Relaxed point defects in Ag2MgGeSe4 (I-4)

Each is one defect in a periodic cell, named by the atoms that it adds and removes. Nearby atoms may have rearranged, and its site needn't be the most stable one. Unless it was free, the lattice is the bulk crystal's, which may come from another functional.

In in place of one Ge atom (Ag24Ge11InMg12Se48, atomic moments summing to 0.7 μB), relaxed in r2SCAN+rVV10:
96
Lattice="-8.9953 -8.9953 -5.6554 8.9953 -8.9953 -5.6554 5.9969 -5.9969 11.3107" pbc="T T T"
Se 1.627 -16.582 -9.828
Ag -0.004 -14.994 -8.452
Se 1.584 -19.41 -7.188
Se -4.443 -13.321 -7.186
Se 1.577 -13.326 -7.109
Ag 3.03 -14.992 -5.73
Mg -0.067 -11.951 -5.69
Ag -3.032 -9.005 -5.654
Mg 5.976 -11.986 -5.646
Ag 2.979 -8.995 -5.606
Se 1.472 -16.501 -4.305
Se -1.481 -13.496 -4.323
Se 4.656 -19.621 -4.168
Se 4.64 -13.609 -4.203
Se -4.667 -10.403 -4.201
Se 1.337 -10.425 -4.178
Se 7.347 -10.402 -4.196
Se -1.362 -7.621 -4.189
Se 4.663 -7.589 -4.186
Ag 8.962 -12.059 -2.88
Ag -2.998 -11.971 -2.856
Ag 2.994 -18.042 -2.845
In -0.007 -14.995 -2.836
Ge 5.981 -15.007 -2.825
Ag 3.033 -12.015 -2.821
Ge -6.019 -9.012 -2.84
Ge -0.014 -9.025 -2.823
Ge 6.02 -8.99 -2.823
Ag -2.977 -5.992 -2.843
Ag 2.976 -6.045 -2.832
Se 4.568 -16.352 -1.477
Se 7.378 -13.649 -1.461
Se -1.417 -10.365 -1.452
Se 4.602 -10.343 -1.489
Se -4.572 -7.674 -1.515
Se 1.391 -7.675 -1.459
Se 4.59 -22.352 -1.449
Se 1.486 -13.515 -1.352
Se 7.412 -7.656 -1.442
Se -1.417 -4.364 -1.428
Se -1.526 -16.459 -1.349
Ag 5.927 -5.994 -0.074
Mg 3.01 -20.975 0
Ag 5.966 -17.986 -0.017
Mg 9 -14.977 0
Mg 3.035 -14.93 0.009
Ag -5.992 -11.995 -0.005
Ag 5.996 -11.967 0.005
Mg -3.025 -9.016 0.007
Mg 3.002 -9.024 0.009
Mg 9.044 -9.045 -0.017
Ag -0.011 -6.029 0.007
Mg 2.989 -3.003 -0.005
Ag 0.003 -0.006 0.009
Ag -0.016 -11.956 0.077
Se 1.657 -16.589 1.407
Se 7.655 -16.607 1.437
Se 1.66 -4.63 1.442
Se 4.363 -19.398 1.481
Se -1.661 -13.428 1.465
Se 4.388 -13.377 1.523
Se 10.343 -13.38 1.474
Se 1.645 -10.561 1.53
Se 7.631 -10.577 1.49
Se -1.664 -7.418 1.472
Se 4.359 -7.41 1.462
Ge 2.995 -17.971 2.797
Ge 8.983 -17.998 2.833
Ag 0.013 -15.026 2.782
Ag 6.077 -14.99 2.814
Ge -2.989 -12.029 2.841
Ge 8.989 -11.981 2.838
Ge 3.012 -6 2.83
Ag 11.941 -14.974 2.874
Ge 2.985 -12.008 2.854
Ag -0.036 -8.984 2.87
Ag 5.947 -9.01 2.862
Se 4.381 -16.577 4.121
Se 10.361 -16.641 4.212
Se 1.563 -13.369 4.181
Se 7.609 -13.335 4.217
Se -1.604 -10.668 4.212
Se 4.375 -10.658 4.221
Se 10.384 -10.632 4.211
Se 1.599 -7.339 4.193
Se 4.412 -4.645 4.183
Mg -0.001 -12.008 5.673
Mg 5.98 -12.007 5.667
Ag 2.983 -8.993 5.659
Ag 8.957 -9.038 5.715
Mg 5.938 -6.054 5.694
Se 1.348 -10.405 7.135
Se 7.305 -10.432 7.177
Se 4.577 -7.605 7.2
Ge 5.966 -8.998 8.52
Se 7.396 -7.642 9.84

N in place of one Se atom (Ag12Ge6Mg6NSe23, charge +1), relaxed in r2SCAN+rVV10:
48
Lattice="2.9984 -8.9953 -5.6554 2.9984 8.9953 -5.6554 8.9953 -2.9984 5.6554" pbc="T T T"
Ge 8.94 0.04 -8.383
Ag 5.608 -2.581 -7.894
Se 4.367 1.42 -7.233
Se 4.474 -4.749 -7.083
Se 7.507 -1.123 -6.886
Ag 8.945 -3.032 -5.837
Ag 3.009 -8.911 -5.66
Ag 3.139 -2.909 -5.721
Mg 6.1 -6.024 -5.581
Mg 6.011 0.508 -5.443
Ag 8.535 2.653 -5.313
Se 5.071 3.746 -4.669
Se 10.708 -1.7 -4.379
N 6.472 2.277 -4.449
Se 4.809 -1.492 -4.264
Se 4.66 -7.577 -4.163
Se 7.458 -4.379 -4.173
Se 13.382 -4.42 -4.242
Ge 12.026 -3.018 -2.904
Ge 6.101 -2.926 -2.871
Ag 3.03 -0.162 -2.832
Ag 8.946 -6.055 -2.675
Ag 3.115 -5.906 -2.75
Ge 6.088 2.809 -2.693
Ag 9.453 -0.311 -2.594
Se 7.454 4.341 -1.58
Se 10.55 -10.315 -1.467
Se 10.62 -4.327 -1.498
Se 7.432 -1.502 -1.483
Se 10.537 1.747 -1.531
Se 4.795 -4.298 -1.449
Se 1.363 -1.663 -1.425
Se 4.627 1.51 -1.418
Se 7.244 -7.54 -1.304
Ag 11.689 -0.111 -0.159
Mg 3.087 -3.01 -0.091
Mg 9.013 -8.886 0.003
Mg 8.954 -3.009 -0.043
Mg 8.933 2.984 0.041
Ag 5.922 -0.139 0.233
Se 7.602 -4.757 1.293
Se 10.459 -7.347 1.458
Se 10.329 -1.501 1.532
Se 7.62 1.387 1.535
Se 4.23 -1.506 1.649
Ag 6.213 -3.026 2.683
Ge 9.035 -5.98 2.755
Ge 9.009 -0.028 2.842

N in place of one Se atom (Ag24Ge12Mg12NSe47, charge -1), relaxed in r2SCAN+rVV10:
96
Lattice="-8.9953 -8.9953 -5.6554 8.9953 -8.9953 -5.6554 5.9969 -5.9969 11.3107" pbc="T T T"
Se 1.633 -16.583 -9.824
Ag 0.059 -14.94 -8.362
Se -4.419 -13.306 -7.125
Se 1.553 -19.209 -7.001
Se 1.742 -13.415 -6.98
Ag 3.028 -20.916 -5.659
Ag -3.001 -14.962 -5.671
Mg 0.012 -12.047 -5.674
Mg -5.989 -11.959 -5.619
Mg 5.954 -12.014 -5.649
Ag -3.016 -9.016 -5.608
Ag 3.019 -8.984 -5.628
Mg 0.179 -17.681 -5.363
Ag 2.672 -15.479 -5.247
Se 4.597 -13.746 -4.317
Se -1.295 -13.648 -4.204
Se 1.346 -10.396 -4.198
Se 7.349 -10.436 -4.176
Se -1.353 -7.574 -4.163
Se 4.705 -7.579 -4.191
Se 4.568 -19.491 -4.086
N 1.01 -16.359 -4.132
Se -4.646 -10.397 -4.09
Ag 2.622 -17.524 -3.07
Ge 0.148 -15.214 -3.047
Ge 5.987 -15.021 -2.867
Ag 3.056 -12.072 -2.912
Ag -2.928 -12.073 -2.836
Ge -6.013 -8.959 -2.761
Ge 0.007 -8.997 -2.823
Ge 6.053 -8.982 -2.803
Ag -3.029 -6.022 -2.784
Ag 3.02 -6.008 -2.846
Ag 9.042 -11.929 -2.722
Se 4.558 -16.412 -1.561
Se 1.456 -13.758 -1.607
Se 4.609 -22.337 -1.474
Se -1.342 -16.359 -1.516
Se 7.362 -13.663 -1.476
Se -1.4 -10.34 -1.454
Se 4.58 -10.344 -1.519
Se 1.414 -7.642 -1.464
Se -1.398 -4.328 -1.481
Se -4.671 -7.565 -1.371
Se 7.443 -7.649 -1.412
Ag 0.055 -12.126 -0.151
Mg -2.93 -15.015 -0.069
Mg 3.03 -15.003 -0.054
Mg 3.012 -20.947 -0.029
Ag 5.951 -17.992 -0.024
Mg 8.965 -15.018 0.006
Ag 6.004 -11.936 -0.002
Mg -3.042 -9.004 0.007
Mg 3.008 -9.011 0.011
Ag 0.016 -5.967 0.002
Ag -0.001 -0.015 0.01
Se 1.661 -16.592 1.433
Se -1.666 -13.36 1.415
Se 10.347 -13.397 1.422
Se 1.627 -10.659 1.418
Se 7.735 -10.559 1.407
Se -1.622 -7.416 1.444
Se 4.367 -19.406 1.515
Se 7.624 -16.637 1.485
Se 4.377 -13.409 1.451
Se 4.355 -7.396 1.48
Se 1.638 -4.559 1.51
Ge 3.005 -17.965 2.831
Ag -0.002 -14.97 2.761
Ag 6.027 -14.985 2.841
Ag 12.015 -14.97 2.785
Ge -3.023 -11.965 2.796
Ge 3 -12.019 2.804
Ge 9.028 -11.973 2.804
Ag 0.015 -9.035 2.807
Ag 6.074 -9.028 2.816
Ge 3.001 -5.992 2.839
Ge 8.997 -18.026 2.864
Se 4.399 -10.643 4.15
Se 10.488 -10.592 4.063
Se 4.411 -16.628 4.209
Se 10.412 -16.621 4.164
Se 1.604 -13.368 4.181
Se 7.626 -13.312 4.191
Se -1.597 -10.656 4.184
Se 1.59 -7.359 4.182
Se 4.392 -4.646 4.218
Mg 5.993 -11.985 5.647
Ag 9.037 -9.046 5.584
Mg -0.002 -12.014 5.654
Ag 3.012 -9.002 5.656
Se 1.354 -10.407 7.119
Se 7.369 -10.398 7.11
Se 4.683 -7.582 7.095
Ge 6.018 -8.986 8.471
Se 7.428 -7.626 9.822

N in place of one Se atom (Ag24Ge12Mg12NSe47, atomic moments summing to 0.8 μB), relaxed in r2SCAN+rVV10:
96
Lattice="-8.9953 -8.9953 -5.6554 8.9953 -8.9953 -5.6554 5.9969 -5.9969 11.3107" pbc="T T T"
Se 1.627 -16.593 -9.808
Ag 0.029 -14.931 -8.41
Se -4.457 -13.291 -7.11
Se 1.535 -19.19 -6.967
Se 1.713 -13.462 -6.958
Mg 0.013 -12.051 -5.648
Mg 5.974 -11.996 -5.642
Mg -6.022 -11.929 -5.593
Ag -3.05 -9.027 -5.586
Ag 3.01 -9 -5.631
Ag 8.967 -9.033 -5.623
Mg 0.129 -17.653 -5.377
Ag 2.652 -15.428 -5.199
Se 4.627 -13.745 -4.329
Se -1.269 -13.726 -4.214
Se 1.348 -10.406 -4.195
Se -1.357 -7.585 -4.178
Se 4.703 -7.573 -4.218
Se 4.567 -19.51 -4.137
N 1.031 -16.376 -4.085
Se 7.351 -10.445 -4.131
Se -4.651 -10.405 -4.049
Ag 2.664 -17.658 -3.264
Ge 0.159 -15.218 -2.965
Ag 3.099 -12.054 -2.957
Ge 5.998 -15.043 -2.869
Ag -2.886 -12.113 -2.842
Ge 0.006 -8.994 -2.831
Ge 6.041 -8.97 -2.807
Ag -3.008 -6.041 -2.753
Ag 3.039 -6.035 -2.837
Ag 9.038 -11.942 -2.664
Ge -6.017 -8.958 -2.737
Se 4.525 -16.425 -1.607
Se 1.515 -13.763 -1.61
Se 4.598 -22.345 -1.474
Se -1.312 -16.394 -1.471
Se 7.343 -13.689 -1.453
Se -1.387 -10.359 -1.473
Se 4.552 -10.318 -1.53
Se 1.405 -7.642 -1.467
Se -1.396 -4.316 -1.468
Se 7.409 -7.612 -1.416
Se -4.677 -7.565 -1.341
Ag 0.086 -12.148 -0.189
Mg 3.008 -20.918 -0.057
Ag -5.972 -11.957 -0.063
Ag 5.929 -17.961 -0.023
Mg 8.935 -15.058 0.032
Mg -2.93 -15.014 -0.044
Mg 3.078 -15.018 -0.012
Ag 5.963 -11.918 -0.049
Mg -3.008 -9 -0.005
Mg 2.988 -8.999 0.022
Ag 0.015 -5.956 -0.007
Ag 5.922 -5.956 -0.026
Se 1.66 -16.59 1.444
Se 10.327 -13.391 1.402
Se -1.671 -13.314 1.404
Se 1.637 -10.68 1.404
Se 7.693 -10.539 1.373
Se 4.351 -19.394 1.517
Se 7.614 -16.674 1.543
Se 4.418 -13.41 1.487
Se -1.596 -7.434 1.457
Se 4.338 -7.405 1.5
Se 1.617 -4.555 1.526
Ag -0.013 -14.928 2.727
Ag 11.993 -14.967 2.761
Ge -3.03 -11.956 2.82
Ge 3.007 -12.019 2.813
Ge 9.009 -11.945 2.752
Ag 0.038 -9.069 2.809
Ag 6.061 -9.022 2.838
Ge 2.978 -5.998 2.844
Ge 9.013 -18.071 2.893
Ge 2.99 -17.966 2.855
Ag 6.053 -14.981 2.902
Se 10.481 -10.528 4.002
Se 4.403 -16.642 4.237
Se 10.41 -16.632 4.169
Se 1.604 -13.367 4.184
Se 7.666 -13.275 4.202
Se -1.612 -10.641 4.207
Se 4.386 -10.629 4.164
Se 1.575 -7.366 4.196
Se 4.416 -4.661 4.193
Mg 5.978 -11.977 5.642
Mg -0.011 -12.028 5.659
Ag 9.028 -9.119 5.665
Ag 2.987 -8.999 5.685
Se 1.362 -10.442 7.146
Se 7.351 -10.43 7.148
Se 4.677 -7.582 7.096
Ge 6.017 -8.973 8.485
Se 7.423 -7.593 9.816
